Relaxed structures: R-3 ZnSnF6(01-12) on Cmc21 Ge2ON2(110)

1 cell of ZnSnF6(01-12) on 1 of Ge2ON2(110), with [2-1-10] along [001]; the film is strained by +2.2% and −0.3% in the plane and +0.2% along its normal. The learned potential PET-MAD placed the film on the substrate, for up to three pairs of terminations. DFT then relaxed up to 6 Å on each side of the interface, with the rest of the substrate held and the rest of the film rigid, and the same atoms of each slab alone.

The interface (30 F, 16 Ge, 16 N, 8 O, 5 Sn and 5 Zn atoms), relaxed in r2SCAN+rVV10:
80
Lattice="5.1091 0 0 0 5.4668 0 0 0 50.4" pbc="T T F"
N 0.735 2.428 6.839
Ge 2.362 2.766 7.266
O 3.079 4.341 7.276
N 3.353 1.556 8.114
Ge 0.048 1.735 8.345
Ge 2.573 5.447 8.591
N 0.78 0.107 8.847
O 0.376 2.779 9.761
Ge 0.019 4.463 10.098
N 3.333 4.806 10.117
N 0.777 4.809 11.727
Ge 2.571 5.132 11.753
O 3.016 1.32 12.158
N 3.332 4.025 12.997
Ge 0.016 4.192 13.274
Ge 2.571 2.423 13.457
N 0.777 2.591 13.734
O 0.462 5.295 14.572
Ge 0.016 1.484 14.978
N 3.332 1.806 15.004
N 0.777 1.789 16.616
Ge 2.571 2.111 16.642
O 3.016 3.766 17.047
N 3.332 1.004 17.886
Ge 0.016 1.171 18.163
Ge 2.571 4.87 18.346
N 0.777 5.037 18.623
O 0.462 2.275 19.462
Ge 0.016 3.93 19.867
N 3.34 4.289 19.91
N 0.792 4.2 21.492
Ge 2.581 4.534 21.568
O 3.034 0.676 22.11
N 3.348 3.374 22.758
Ge 0.017 3.549 23.004
Ge 2.594 1.826 23.402
N 0.8 2.007 23.566
O 0.518 4.717 24.218
Ge 5.002 0.816 24.551
N 3.342 1.229 24.943
F 2.377 3.7 25.667
F 0.576 0.721 26.305
F 4.792 3.457 26.51
Zn 3.353 1.936 26.801
Sn 1.298 4.383 27.122
F 2.813 0.071 27.606
F 1.903 2.688 27.934
F 4.292 2.065 28.714
F 0.373 4.894 28.763
F 2.767 3.974 30.111
F 2.043 1.242 30.153
Sn 3.665 2.273 30.584
Zn 1.106 5.01 30.642
F 4.578 0.606 31.132
F 0.169 3.303 31.109
F 2.927 2.5 32.42
F 1.839 5.242 32.453
F 0.197 1.673 33.745
F 4.612 4.434 33.746
Sn 1.109 0.003 34.282
Zn 3.664 2.736 34.278
F 2.724 1.031 34.797
F 2.024 3.801 34.82
F 0.373 0.229 36.107
F 4.394 2.971 36.14
F 2.057 2.162 37.433
F 2.752 4.868 37.432
Zn 1.109 0.465 37.966
Sn 3.664 3.199 37.969
F 4.579 1.531 38.507
F 0.153 4.237 38.502
F 2.891 3.412 39.765
F 1.767 0.693 39.899
F 0.198 2.558 41.206
F 4.687 5.217 41.23
Zn 3.665 3.587 41.582
Sn 1.143 0.878 41.783
F 2.775 1.96 42.198
F 2.176 4.692 42.248
F 0.426 1.056 43.534

The strained slab of R-3 ZnSnF6(01-12) alone (30 F, 5 Sn and 5 Zn atoms), relaxed in r2SCAN+rVV10:
40
Lattice="5.1091 0 0 0 5.4668 0 0 0 32" pbc="T T F"
F 1.766 4.431 6.742
F 0.036 0.787 8.052
F 4.546 3.524 8.107
Sn 1.07 4.602 8.494
Zn 3.667 1.892 8.741
F 2.632 0.257 9.043
F 2.012 2.928 9.068
F 0.448 4.794 10.377
F 4.436 2.072 10.547
F 2.08 1.25 11.798
F 2.76 3.951 11.794
Sn 3.671 2.289 12.347
Zn 1.108 5.018 12.283
F 0.176 3.315 12.84
F 4.585 0.618 12.863
F 2.934 2.512 14.151
F 1.846 5.255 14.184
F 0.204 1.685 15.476
F 4.619 4.446 15.477
Sn 1.116 0.015 16.013
Zn 3.67 2.748 16.009
F 2.731 1.043 16.528
F 2.03 3.813 16.551
F 0.379 0.241 17.838
F 4.4 2.983 17.871
F 2.064 2.174 19.164
F 2.758 4.88 19.163
Zn 1.116 0.477 19.697
Sn 3.671 3.211 19.7
F 4.586 1.543 20.238
F 0.16 4.249 20.233
F 2.897 3.424 21.496
F 1.774 0.704 21.63
F 0.205 2.57 22.937
F 4.694 5.229 22.961
Zn 3.672 3.599 23.313
Sn 1.149 0.89 23.514
F 2.781 1.972 23.929
F 2.183 4.704 23.979
F 0.433 1.067 25.265
